Relaxed structures from a DFT study of interstitial H in amorphous In-Ga oxide (In:Ga = 1:5)

They can include metastable forms and reference structures, such as a clean host or a free molecule. Learned potentials proposed many of the starting structures, and made any amorphous part.

A periodic cell (Ga60HIn12O108, charge +1), relaxed in r2SCAN:
181
Lattice="13.0556 0 0 0 13.0556 0 0 0 13.0556" pbc="T T T"
Ga 9.656 9.986 0.079
O 7.919 1.019 0.204
In 7.795 7.679 0.227
O 9.231 11.726 0.24
O 11.421 9.41 0.278
Ga 11.418 6.933 0.404
O 11.602 5.029 0.519
Ga 0.375 4.553 0.651
In 1.975 7.639 0.708
Ga 4.472 9.268 0.747
O 0.166 2.692 0.798
O 4.583 0.637 1.006
O 5.817 3.355 0.991
Ga 5.473 5.166 1.042
O 2.079 5.491 0.969
O 7.231 5.738 1.024
Ga 4.166 2.415 1.123
O 3.751 10.918 1.256
O 8.68 9.089 1.443
O 6.509 11.977 1.416
O 9.181 3.611 1.525
O 10.294 0.562 1.713
Ga 1.625 10.997 1.734
O 12.643 11.202 1.723
O 3.741 8.117 1.966
O 1.115 9.147 2.02
Ga 12.236 9.355 2.028
O 11.491 7.539 2.128
Ga 4.797 12.211 2.102
In 8.476 12.161 2.207
O 3.017 3.08 2.341
Ga 8.112 4.876 2.316
O 0.107 0.592 2.372
O 4.552 5.551 2.578
Ga 11.637 12.552 2.596
Ga 0.23 2.44 2.672
O 0.51 4.391 2.712
Ga 2.704 4.922 2.667
O 6.58 7.791 2.755
In 9.678 2.123 2.902
Ga 7.843 9.022 3.132
O 10.264 11.32 3.095
Ga 4.881 7.306 3.182
O 2.047 11.831 3.305
O 9.215 5.847 3.468
O 8.217 0.804 3.569
O 11.574 2.683 3.588
O 1.468 6.777 3.632
Ga 10.48 7.197 3.595
O 7.629 10.779 3.606
O 7.471 3.958 3.819
O 12.193 9.376 3.943
O 4.753 11.884 3.894
Ga 0.914 0.117 4.06
O 9.434 8.635 4.06
O 1.352 1.957 4.169
Ga 0.264 5.558 4.155
O 4.768 2.092 4.292
Ga 3.048 2.669 4.443
In 1.124 8.658 4.391
Ga 10.536 10.104 4.449
O 2.811 4.552 4.52
O 12.16 12.75 4.517
Ga 6.204 11.043 4.725
O 11.687 6.393 4.755
Ga 6.066 3.165 4.855
O 4.141 7.198 4.895
Ga 3.189 11.53 4.924
Ga 8.622 4.921 4.98
O 5.901 9.332 5.113
O 2.807 9.682 5.098
Ga 7.961 0.562 5.349
Ga 11.691 3.372 5.266
O 9.834 3.624 5.425
O 0.117 4.367 5.618
O 1.904 12.71 5.631
O 5.483 4.702 5.696
Ga 3.796 5.574 5.771
Ga 4.331 8.816 5.804
O 6.888 12.272 5.932
O 7.377 2.256 6.007
O 9.655 0.693 6.12
O 10.501 10.986 6.072
Ga 11.21 12.697 6.074
O 8.045 5.754 6.427
Ga 11.753 7.297 6.447
O 0.339 8.115 6.365
O 2.703 2.683 6.524
O 10.254 8.381 6.556
O 4.244 11.601 6.555
O 11.517 2.417 6.831
Ga 9.63 2.421 6.869
Ga 1.381 3.916 6.928
O 2.327 5.46 7.049
Ga 6.339 5.508 7.224
O 5.139 1.341 7.322
Ga 1.303 12.395 7.307
O 12.598 12.989 7.338
Ga 5.69 12.632 7.357
O 4.643 6.368 7.486
O 4.491 9.077 7.631
O 11.07 6.149 7.702
Ga 10.299 9.997 7.661
O 1.863 10.75 7.823
Ga 3.449 1.728 7.907
Ga 6.892 2.167 7.87
In 9.031 7.072 7.857
Ga 12.539 1.677 8.15
O 6.17 3.874 8.207
In 0.819 8.998 8.222
Ga 3.709 10.679 8.243
O 7.298 0.391 8.335
O 8.773 2.679 8.432
O 6.96 6.911 8.386
O 2.018 0.616 8.487
O 0.616 3.132 8.462
O 11.914 9.665 8.512
Ga 3.118 6.196 8.574
O 10.07 11.829 8.633
Ga 5.576 8.051 8.728
O 9.162 9.038 8.808
O 2.316 7.777 8.894
O 5.058 11.835 8.917
O 11.413 1.107 9.445
Ga 8.582 12.702 9.424
Ga 11.213 5.785 9.514
O 4.047 2.329 9.593
O 9.25 5.75 9.551
Ga 5.038 3.909 9.659
O 0.149 5.732 9.656
O 3.502 4.901 9.833
Ga 11.493 12.267 9.796
O 6.378 9.3 9.889
O 3.389 10.19 10.103
In 9.975 2.502 10.25
Ga 0.196 3.871 10.236
O 11.377 4.01 10.162
O 4.513 7.455 10.16
Ga 8.194 9.56 10.243
O 0.231 12.106 10.223
Ga 1.343 0.478 10.287
Ga 11.687 9.115 10.286
Ga 5.896 11.057 10.331
O 7.741 11.376 10.354
O 0.504 8.821 10.468
Ga 2.886 8.443 10.617
Ga 7.917 5.263 10.678
O 11.35 7.333 10.684
O 9.183 0.669 10.851
O 6.402 4.113 10.873
O 0.498 1.992 10.968
Ga 0.373 6.976 11.037
O 11.121 10.733 10.99
O 2.882 0.176 11.223
Ga 4.061 1.555 11.288
O 7.217 6.759 11.43
O 2.205 6.921 11.545
O 5.835 1.248 11.621
O 8.809 3.932 11.748
Ga 5.462 7.186 11.667
O 8.829 9.014 11.828
O 0.861 4.489 11.867
In 2.898 4.914 11.917
H 9.839 6.992 11.862
In 3.215 11.267 11.951
O 5.319 11.597 11.968
O 11.673 0.034 12.408
O 10.725 2.332 12.418
In 7.085 2.769 12.435
O 3.566 2.92 12.441
Ga 12.501 1.683 12.501
O 3.117 9.089 12.491
In 12.531 11.203 12.512
O 4.63 5.864 12.65
Ga 9.743 0.423 12.753
O 9.718 6.657 12.778
O 0.06 7.174 12.9
O 5.867 8.53 12.902
Ga 6.264 13.007 12.933
Ga 10.196 3.985 13.046
O 1.451 11.423 12.993

A periodic cell (Ga60HIn12O108, charge +1), relaxed in HSE06:
181
Lattice="13.0556 0 0 0 13.0556 0 0 0 13.0556" pbc="T T T"
Ga 9.645 9.982 0.092
O 7.915 1.023 0.173
In 7.81 7.673 0.193
O 11.414 9.447 0.299
O 9.225 11.721 0.254
Ga 11.428 6.9 0.426
O 11.607 5.009 0.512
Ga 0.383 4.533 0.653
In 1.968 7.641 0.698
Ga 4.466 9.259 0.736
O 0.158 2.681 0.805
O 4.588 0.64 1.012
O 5.824 3.36 0.967
Ga 5.492 5.17 1.036
O 2.065 5.498 0.978
Ga 4.177 2.417 1.108
O 7.242 5.756 1.051
O 3.762 10.912 1.244
O 8.663 9.066 1.433
O 6.513 12 1.417
O 9.201 3.621 1.549
O 10.295 0.551 1.705
Ga 1.628 10.988 1.728
O 12.654 11.204 1.736
O 3.736 8.106 1.949
O 1.115 9.143 2.001
Ga 12.248 9.353 2.028
O 11.485 7.541 2.129
Ga 4.797 12.205 2.096
In 8.474 12.158 2.213
O 3.039 3.082 2.331
Ga 8.126 4.885 2.332
O 0.092 0.597 2.381
O 4.556 5.555 2.56
Ga 11.636 12.545 2.601
Ga 0.22 2.439 2.683
O 0.503 4.385 2.716
Ga 2.724 4.909 2.652
O 6.564 7.799 2.801
In 9.696 2.108 2.879
Ga 7.846 9.013 3.128
O 10.259 11.326 3.103
Ga 4.868 7.304 3.179
O 2.054 11.834 3.29
O 9.224 5.851 3.488
O 8.247 0.804 3.57
O 11.563 2.681 3.603
Ga 10.489 7.198 3.606
O 7.617 10.77 3.588
O 1.451 6.794 3.666
O 7.467 3.981 3.831
O 12.2 9.379 3.941
O 4.751 11.868 3.885
Ga 0.917 0.109 4.05
O 9.447 8.643 4.048
O 1.369 1.946 4.15
Ga 0.272 5.551 4.16
O 4.767 2.109 4.307
Ga 3.049 2.675 4.442
In 1.109 8.655 4.423
Ga 10.543 10.108 4.447
O 2.816 4.558 4.507
O 12.162 12.744 4.514
Ga 6.207 11.045 4.721
O 11.698 6.4 4.763
Ga 6.067 3.179 4.86
O 4.142 7.203 4.895
Ga 3.188 11.523 4.918
Ga 8.621 4.928 4.994
O 2.8 9.677 5.094
O 5.905 9.354 5.159
Ga 7.968 0.572 5.346
Ga 11.678 3.379 5.275
O 9.833 3.645 5.459
O 0.117 4.354 5.615
O 1.892 12.686 5.62
O 5.478 4.707 5.703
Ga 3.795 5.578 5.768
Ga 4.329 8.821 5.806
O 6.88 12.289 5.913
O 7.375 2.256 6.004
O 9.658 0.693 6.122
O 10.514 10.983 6.073
Ga 11.214 12.696 6.068
O 8.039 5.764 6.434
O 0.327 8.127 6.386
O 2.695 2.681 6.525
Ga 11.745 7.303 6.457
O 10.243 8.377 6.558
O 4.237 11.605 6.553
O 11.513 2.418 6.832
Ga 9.633 2.418 6.876
Ga 1.377 3.912 6.934
O 2.335 5.446 7.052
Ga 6.335 5.515 7.227
O 5.139 1.336 7.34
Ga 1.305 12.399 7.304
Ga 5.687 12.629 7.348
O 12.606 13.004 7.32
O 4.639 6.367 7.482
O 4.471 9.07 7.636
O 11.062 6.166 7.716
Ga 10.302 9.991 7.66
O 1.86 10.753 7.82
Ga 3.45 1.732 7.905
Ga 6.895 2.164 7.865
In 9.022 7.078 7.861
Ga 12.532 1.678 8.146
O 6.173 3.872 8.203
In 0.826 9.006 8.23
Ga 3.706 10.679 8.24
O 7.303 0.389 8.326
O 8.776 2.663 8.438
O 6.951 6.93 8.37
O 2.025 0.618 8.481
O 0.605 3.131 8.464
O 11.912 9.642 8.508
Ga 3.125 6.197 8.57
O 10.077 11.822 8.643
Ga 5.576 8.068 8.732
O 9.146 9.046 8.794
O 2.302 7.762 8.903
O 5.066 11.819 8.904
O 11.411 1.105 9.437
Ga 8.587 12.701 9.413
O 9.242 5.753 9.549
Ga 11.203 5.787 9.521
O 4.038 2.342 9.591
Ga 5.047 3.909 9.656
O 0.131 5.721 9.683
O 3.528 4.92 9.842
Ga 11.495 12.269 9.804
O 6.379 9.313 9.89
O 3.369 10.192 10.1
In 9.983 2.49 10.248
Ga 0.181 3.865 10.247
O 11.364 4.007 10.164
O 4.517 7.474 10.166
Ga 8.194 9.572 10.234
O 0.232 12.121 10.189
Ga 1.341 0.483 10.279
Ga 11.697 9.117 10.283
Ga 5.9 11.068 10.329
O 7.74 11.383 10.344
O 0.505 8.812 10.457
Ga 2.884 8.441 10.614
Ga 7.929 5.253 10.687
O 11.341 7.342 10.675
O 9.199 0.66 10.841
O 6.421 4.096 10.857
O 0.484 1.985 10.971
Ga 0.369 6.981 11.036
O 11.153 10.732 10.992
O 2.873 0.18 11.222
Ga 4.048 1.561 11.281
O 7.206 6.738 11.435
O 5.817 1.253 11.626
O 2.199 6.921 11.554
Ga 5.455 7.178 11.67
O 8.809 3.926 11.763
O 8.823 9.033 11.822
O 0.878 4.466 11.873
In 2.898 4.918 11.913
H 9.9 7.012 11.851
In 3.206 11.265 11.939
O 5.307 11.605 11.958
O 11.672 0.028 12.408
O 10.723 2.322 12.418
In 7.077 2.761 12.417
O 3.564 2.924 12.436
Ga 12.497 1.676 12.505
O 3.116 9.087 12.483
In 12.52 11.206 12.54
O 4.636 5.845 12.642
Ga 9.734 0.408 12.744
O 9.743 6.679 12.761
O 0.05 7.182 12.894
O 5.865 8.506 12.914
Ga 6.251 13.014 12.934
O 1.446 11.402 12.986
Ga 10.196 3.965 13.052

A periodic cell (Ga60HIn12O108, charge +1), relaxed in r2SCAN:
181
Lattice="13.0556 0 0 0 13.0556 0 0 0 13.0556" pbc="T T T"
O 7.961 1.004 0.001
In 7.771 7.771 0.189
O 11.592 5.107 0.265
O 11.356 9.176 0.317
O 9.342 11.736 0.256
Ga 11.331 7.078 0.385
O 9.529 6.584 0.515
Ga 0.329 4.662 0.609
In 1.977 7.627 0.75
O 0.109 2.79 0.785
Ga 4.475 9.245 0.754
O 4.541 0.593 0.971
O 5.784 3.28 0.978
O 2.081 5.469 0.976
O 7.136 5.834 1.043
Ga 4.127 2.368 1.096
Ga 5.509 5.087 1.15
O 9.197 3.691 1.34
O 8.551 9.312 1.347
O 3.787 10.893 1.287
O 6.544 12.031 1.385
O 12.573 11.18 1.65
O 10.204 0.672 1.733
Ga 1.668 10.99 1.736
Ga 8.727 5.419 1.765
O 3.744 8.079 1.956
O 1.145 9.176 2.041
Ga 12.264 9.327 2.041
Ga 4.835 12.209 2.097
O 11.704 7.458 2.205
In 8.497 12.128 2.204
O 0.062 0.634 2.315
O 3.029 3.071 2.339
O 4.544 5.532 2.633
Ga 11.595 12.61 2.555
Ga 0.1 2.491 2.657
O 0.424 4.437 2.693
Ga 2.7 4.91 2.665
O 6.54 7.917 2.718
In 9.394 2.275 2.881
Ga 7.865 9.082 3.072
O 10.271 11.379 3.134
Ga 4.901 7.298 3.179
O 2.051 11.877 3.276
O 9.313 5.873 3.438
O 11.418 2.733 3.542
O 8.145 0.744 3.574
Ga 10.57 7.242 3.604
O 7.636 10.806 3.639
O 1.502 6.788 3.666
O 7.635 3.694 3.773
O 4.777 11.876 3.892
Ga 0.905 0.156 4.012
O 9.48 8.679 3.951
O 12.221 9.421 3.961
O 1.308 1.993 4.124
Ga 0.249 5.594 4.141
O 4.775 2.07 4.294
Ga 3.049 2.649 4.394
In 1.128 8.663 4.419
O 2.792 4.529 4.514
Ga 10.559 10.136 4.467
O 12.172 12.781 4.469
Ga 6.146 3.107 4.782
Ga 8.574 4.877 4.827
O 11.72 6.442 4.817
Ga 6.214 11.034 4.756
O 4.181 7.189 4.903
Ga 3.198 11.544 4.897
O 2.824 9.693 5.078
Ga 11.653 3.398 5.221
O 5.932 9.334 5.188
Ga 7.968 0.524 5.358
O 9.858 3.774 5.569
O 0.1 4.375 5.587
O 5.51 4.652 5.647
O 1.921 12.729 5.594
Ga 3.825 5.544 5.726
Ga 4.336 8.817 5.804
O 6.895 12.246 5.987
Ga 11.235 12.745 6.029
O 9.65 0.686 6.138
O 7.401 2.205 6.054
O 10.557 11.019 6.091
O 8.01 5.812 6.263
O 0.367 8.151 6.418
O 2.69 2.659 6.491
Ga 11.774 7.36 6.474
O 10.281 8.46 6.465
O 4.222 11.59 6.556
O 11.546 2.354 6.739
Ga 9.641 2.431 6.857
Ga 1.395 3.931 6.856
O 2.363 5.465 7.01
Ga 6.364 5.471 7.157
O 5.126 1.322 7.344
Ga 1.312 12.371 7.256
O 12.63 12.98 7.27
Ga 5.668 12.617 7.364
O 4.683 6.336 7.509
In 8.989 7.17 7.64
O 4.471 9.028 7.639
Ga 10.339 10.046 7.693
O 10.989 6.27 7.761
Ga 3.415 1.712 7.884
Ga 6.891 2.143 7.88
O 1.855 10.754 7.873
Ga 12.638 1.673 8.037
O 6.202 3.866 8.207
Ga 3.714 10.644 8.237
In 0.818 8.997 8.303
O 7.286 0.391 8.413
O 0.627 3.186 8.411
O 7.014 6.846 8.361
O 1.935 0.633 8.461
O 8.804 2.692 8.454
Ga 3.111 6.189 8.557
O 11.868 9.494 8.591
Ga 5.576 7.962 8.705
O 9.092 9.047 8.706
O 10.091 11.77 8.685
O 2.329 7.771 8.932
O 5.054 11.807 8.913
O 11.521 1.19 9.36
Ga 8.562 12.606 9.41
Ga 11.35 5.864 9.52
O 4.009 2.321 9.566
Ga 4.996 3.897 9.602
O 0.212 5.794 9.632
O 3.473 4.888 9.819
O 9.256 6.033 9.777
O 6.377 9.254 9.824
Ga 11.302 12.44 10.017
O 11.378 4.077 10.106
O 3.45 10.16 10.116
In 10.049 2.452 10.185
Ga 0.215 3.881 10.191
O 4.54 7.399 10.176
Ga 8.176 9.521 10.195
Ga 1.283 0.451 10.271
H 9.348 6.822 10.35
Ga 5.852 10.976 10.319
O 0.09 12.134 10.329
Ga 11.709 9.097 10.406
O 7.707 11.33 10.386
Ga 2.939 8.417 10.65
O 0.522 8.815 10.554
Ga 7.81 5.214 10.716
O 9.577 0.384 10.762
O 11.368 7.301 10.821
O 6.328 4.091 10.865
O 0.537 2.018 10.959
O 2.863 0.131 11.141
Ga 0.429 6.945 11.12
O 11.087 10.684 11.148
Ga 4.022 1.528 11.253
O 7.207 6.755 11.407
O 5.799 1.248 11.598
O 8.805 3.889 11.619
O 2.261 6.905 11.59
Ga 5.435 7.09 11.715
O 8.894 8.937 11.744
O 0.871 4.526 11.816
In 2.917 4.876 11.938
In 3.235 11.261 11.958
O 5.326 11.571 11.956
O 10.752 2.314 12.287
In 7.054 2.773 12.437
O 3.504 2.86 12.427
O 11.747 0.077 12.502
Ga 12.559 1.726 12.497
O 3.096 9.107 12.509
In 12.604 11.249 12.5
O 4.651 5.769 12.712
Ga 9.82 0.432 12.809
O 5.829 8.535 12.834
Ga 10.26 3.969 12.887
Ga 6.27 12.991 12.872
O 0.085 7.112 12.97
Ga 9.7 9.998 13.028
O 1.501 11.481 13.024

A periodic cell (Ga60HIn12O108, charge +1), relaxed in HSE06:
181
Lattice="13.0556 0 0 0 13.0556 0 0 0 13.0556" pbc="T T T"
In 7.781 7.758 0.171
O 11.6 5.104 0.266
O 11.328 9.136 0.34
O 9.348 11.722 0.278
Ga 11.334 7.074 0.412
O 9.533 6.567 0.52
Ga 0.333 4.656 0.604
In 1.972 7.625 0.73
Ga 4.469 9.235 0.74
O 0.106 2.789 0.792
O 5.795 3.285 0.947
O 4.559 0.591 0.979
O 2.071 5.473 0.979
Ga 4.143 2.364 1.079
Ga 5.519 5.089 1.133
O 7.135 5.859 1.079
O 8.538 9.28 1.347
O 3.797 10.879 1.295
O 9.22 3.703 1.372
O 6.549 12.04 1.384
O 12.547 11.174 1.625
O 10.194 0.67 1.727
Ga 1.722 10.962 1.721
Ga 8.726 5.425 1.781
O 3.735 8.063 1.928
O 1.146 9.174 2.006
Ga 12.278 9.322 2.03
Ga 4.843 12.199 2.098
O 11.715 7.449 2.225
In 8.493 12.133 2.213
O 0.045 0.635 2.316
O 3.055 3.06 2.329
Ga 11.59 12.602 2.545
Ga 2.71 4.881 2.645
O 4.541 5.528 2.607
Ga 0.1 2.489 2.662
O 0.438 4.435 2.701
O 6.514 7.937 2.767
In 9.413 2.269 2.877
Ga 7.866 9.075 3.075
O 10.259 11.395 3.149
Ga 4.882 7.288 3.165
O 2.048 11.862 3.263
O 9.305 5.888 3.452
O 8.17 0.752 3.579
O 11.419 2.736 3.552
Ga 10.574 7.242 3.615
O 7.623 10.802 3.626
O 1.484 6.814 3.714
O 7.637 3.699 3.791
O 9.494 8.69 3.946
O 4.774 11.86 3.89
Ga 0.905 0.142 3.993
O 12.234 9.436 3.951
O 1.328 1.974 4.098
Ga 0.255 5.594 4.145
O 4.779 2.081 4.316
Ga 3.053 2.647 4.392
O 2.801 4.528 4.498
In 1.109 8.669 4.458
Ga 10.57 10.145 4.462
O 12.174 12.775 4.461
Ga 6.149 3.118 4.789
Ga 8.574 4.883 4.837
O 11.721 6.442 4.828
Ga 6.217 11.035 4.758
O 4.187 7.191 4.897
Ga 3.195 11.535 4.894
O 2.822 9.685 5.075
Ga 11.645 3.406 5.228
O 5.942 9.358 5.247
Ga 7.975 0.531 5.36
O 9.855 3.778 5.578
O 0.104 4.365 5.583
O 1.908 12.707 5.578
O 5.51 4.66 5.65
Ga 3.827 5.545 5.716
Ga 4.339 8.814 5.802
O 6.886 12.264 5.976
Ga 11.241 12.743 6.019
O 9.656 0.685 6.138
O 7.405 2.204 6.062
O 10.576 11.014 6.094
O 8.012 5.813 6.274
O 0.346 8.163 6.44
O 2.681 2.65 6.49
Ga 11.762 7.359 6.483
O 10.274 8.459 6.474
O 4.209 11.603 6.56
O 11.534 2.369 6.743
Ga 9.635 2.431 6.859
Ga 1.395 3.925 6.856
O 2.379 5.445 7.008
Ga 6.363 5.48 7.158
Ga 1.312 12.38 7.247
O 12.636 13.002 7.257
O 5.128 1.318 7.368
Ga 5.663 12.615 7.36
O 4.684 6.34 7.504
In 8.98 7.181 7.639
O 4.448 9.024 7.639
Ga 10.347 10.043 7.697
O 10.973 6.281 7.77
Ga 3.415 1.715 7.883
Ga 6.894 2.139 7.882
O 1.844 10.757 7.859
Ga 12.618 1.683 8.034
O 6.206 3.867 8.201
Ga 3.705 10.645 8.229
O 7.008 6.873 8.34
In 0.822 9.006 8.309
O 7.291 0.388 8.415
O 0.622 3.18 8.409
O 1.948 0.625 8.46
O 8.812 2.673 8.463
Ga 3.121 6.19 8.547
O 11.874 9.5 8.598
Ga 5.574 7.982 8.704
O 9.091 9.054 8.703
O 10.098 11.764 8.7
O 2.313 7.753 8.932
O 5.06 11.788 8.902
O 11.515 1.189 9.358
Ga 8.571 12.611 9.407
Ga 11.347 5.865 9.518
O 3.997 2.338 9.562
Ga 5.005 3.9 9.597
O 0.201 5.782 9.649
O 3.502 4.911 9.825
O 9.244 6.027 9.783
O 6.381 9.268 9.824
Ga 11.303 12.442 10.023
O 11.373 4.075 10.093
O 3.406 10.162 10.098
In 10.059 2.451 10.189
Ga 0.206 3.881 10.194
O 4.542 7.424 10.178
Ga 8.18 9.528 10.192
Ga 1.281 0.464 10.263
Ga 5.87 10.992 10.313
O 0.086 12.156 10.339
H 9.357 6.81 10.351
Ga 11.721 9.102 10.41
O 7.715 11.335 10.379
O 0.528 8.805 10.543
Ga 2.928 8.415 10.639
Ga 7.819 5.205 10.734
O 9.586 0.383 10.762
O 6.348 4.071 10.848
O 11.364 7.309 10.795
O 0.523 2.019 10.957
O 2.853 0.14 11.142
Ga 0.423 6.948 11.116
Ga 4.01 1.536 11.242
O 11.124 10.682 11.173
O 7.197 6.737 11.417
O 5.78 1.242 11.597
O 8.8 3.887 11.644
O 2.257 6.907 11.596
Ga 5.429 7.092 11.713
O 8.884 8.952 11.747
O 0.886 4.508 11.816
In 2.918 4.881 11.929
In 3.224 11.257 11.921
O 5.311 11.571 11.944
O 10.749 2.33 12.284
In 7.045 2.753 12.41
O 3.508 2.865 12.421
O 11.738 0.096 12.505
Ga 12.549 1.742 12.497
O 3.1 9.112 12.494
In 12.616 11.293 12.511
O 4.658 5.753 12.692
Ga 9.808 0.417 12.809
O 5.831 8.514 12.847
Ga 10.257 3.973 12.905
Ga 6.25 12.99 12.874
O 7.951 0.994 13.026
O 0.079 7.111 12.96
O 1.515 11.468 13.021
Ga 9.697 9.982 13.05

A periodic cell (Ga60HIn12O108, charge +1), relaxed in r2SCAN:
181
Lattice="13.0556 0 0 0 13.0556 0 0 0 13.0556" pbc="T T T"
O 11.524 5.128 0.241
O 9.334 11.731 0.226
Ga 11.283 7.103 0.322
O 11.333 9.182 0.29
Ga 0.296 4.727 0.595
O 9.467 6.701 0.614
In 7.65 7.84 0.6
Ga 4.462 9.276 0.738
O 0.058 2.836 0.782
In 1.982 7.629 0.756
O 4.533 0.597 0.946
O 5.793 3.258 0.96
O 2.113 5.483 0.971
Ga 4.122 2.367 1.083
O 7.133 5.814 1.121
Ga 5.513 5.051 1.152
O 9.207 3.677 1.321
O 3.779 10.915 1.265
O 6.541 12.035 1.374
O 8.562 9.46 1.485
O 12.572 11.169 1.639
O 10.19 0.662 1.728
Ga 1.606 11.007 1.719
Ga 8.77 5.396 1.768
O 3.779 8.095 1.948
O 1.143 9.173 2.016
Ga 12.261 9.31 2.027
Ga 4.832 12.222 2.077
O 11.673 7.474 2.18
In 8.501 12.112 2.187
O 0.06 0.648 2.297
O 3.038 3.082 2.33
Ga 11.596 12.617 2.534
Ga 0.092 2.513 2.64
O 4.557 5.543 2.622
O 0.424 4.47 2.675
Ga 2.7 4.918 2.66
O 6.59 7.975 2.682
In 9.39 2.271 2.875
O 10.28 11.384 3.126
Ga 4.93 7.303 3.157
Ga 7.866 9.165 3.236
O 2.023 11.87 3.266
O 11.415 2.744 3.532
O 9.322 5.868 3.455
O 8.138 0.745 3.561
Ga 10.569 7.247 3.603
O 1.513 6.803 3.666
O 7.643 10.897 3.723
O 7.652 3.692 3.778
O 12.239 9.429 3.948
O 4.755 11.91 3.875
Ga 0.9 0.169 4.002
O 9.493 8.69 4.014
O 1.307 2.005 4.106
Ga 0.248 5.615 4.135
O 4.771 2.076 4.293
Ga 3.047 2.659 4.394
In 1.126 8.67 4.434
O 2.802 4.54 4.506
Ga 10.594 10.157 4.458
O 12.172 12.787 4.456
Ga 6.153 3.103 4.777
Ga 8.581 4.875 4.849
O 11.739 6.481 4.816
Ga 6.168 11.095 4.787
O 4.23 7.188 4.883
Ga 3.185 11.545 4.878
O 5.935 9.35 5.091
O 2.841 9.689 5.064
Ga 11.657 3.396 5.215
Ga 7.973 0.523 5.344
O 9.868 3.77 5.588
O 0.101 4.378 5.566
O 5.521 4.65 5.638
O 1.926 12.735 5.589
Ga 3.838 5.547 5.722
Ga 4.362 8.819 5.775
O 7.392 2.197 6.046
O 6.886 12.274 6.013
Ga 11.241 12.735 6.023
O 9.654 0.675 6.125
O 10.588 11 6.093
O 8.014 5.821 6.276
O 0.371 8.19 6.426
O 2.664 2.676 6.491
Ga 11.786 7.367 6.502
O 10.257 8.424 6.529
O 4.251 11.564 6.524
O 11.572 2.331 6.721
Ga 9.667 2.414 6.861
Ga 1.37 3.953 6.863
O 2.342 5.485 6.992
Ga 6.374 5.477 7.152
Ga 1.314 12.363 7.25
O 5.095 1.333 7.342
O 12.633 12.96 7.262
Ga 5.652 12.639 7.377
O 4.671 6.322 7.479
O 4.512 9.031 7.612
Ga 10.334 10.007 7.689
O 11.106 6.266 7.794
In 9.043 7.072 7.768
Ga 3.391 1.738 7.889
Ga 6.888 2.145 7.867
O 1.868 10.75 7.872
Ga 12.671 1.663 8.028
O 6.212 3.866 8.202
Ga 3.721 10.63 8.222
In 0.816 8.994 8.332
O 7.244 0.398 8.432
O 8.811 2.628 8.449
O 0.613 3.207 8.422
O 6.991 6.838 8.388
O 1.895 0.652 8.458
Ga 3.107 6.186 8.534
O 11.877 9.508 8.602
Ga 5.596 7.983 8.706
O 10.06 11.761 8.651
O 9.155 9.022 8.801
O 2.356 7.777 8.938
O 5.039 11.801 8.907
O 11.537 1.169 9.335
Ga 8.553 12.625 9.388
O 9.257 5.776 9.498
O 3.999 2.349 9.563
Ga 5.009 3.919 9.601
Ga 11.204 5.843 9.608
O 0.134 5.799 9.682
O 3.486 4.915 9.818
O 6.41 9.258 9.838
Ga 11.283 12.412 9.973
O 3.47 10.143 10.111
In 10.069 2.425 10.173
Ga 0.199 3.905 10.21
O 11.376 4.046 10.218
O 4.592 7.405 10.198
Ga 8.213 9.596 10.221
Ga 1.249 0.441 10.278
Ga 5.84 10.974 10.316
O 0.064 12.108 10.323
Ga 11.657 9.051 10.397
O 7.691 11.372 10.394
Ga 7.939 5.129 10.51
O 0.482 8.796 10.571
O 9.6 0.359 10.74
Ga 2.967 8.4 10.656
O 6.36 4.17 10.841
O 11.321 7.288 10.943
O 0.531 2.006 10.978
O 2.85 0.132 11.121
Ga 0.404 6.934 11.142
O 11.02 10.649 11.122
Ga 4.005 1.536 11.239
H 7.96 7.421 11.293
O 7.328 6.676 11.433
O 5.786 1.26 11.575
O 8.81 3.843 11.601
O 2.257 6.912 11.597
Ga 5.492 7.095 11.723
O 0.889 4.52 11.832
O 8.687 8.91 11.846
In 2.928 4.893 11.94
In 3.222 11.269 11.947
O 5.318 11.571 11.952
O 10.741 2.253 12.3
In 7.052 2.786 12.393
O 3.508 2.874 12.416
O 11.762 0.05 12.54
Ga 12.563 1.706 12.519
O 3.109 9.104 12.5
In 12.568 11.208 12.462
O 4.719 5.757 12.683
Ga 9.825 0.426 12.797
Ga 10.266 3.919 12.851
O 5.844 8.523 12.85
Ga 6.276 13 12.853
O 7.953 1.003 13.017
O 0.085 7.045 13.014
Ga 9.651 9.976 13.041
O 1.472 11.453 12.991
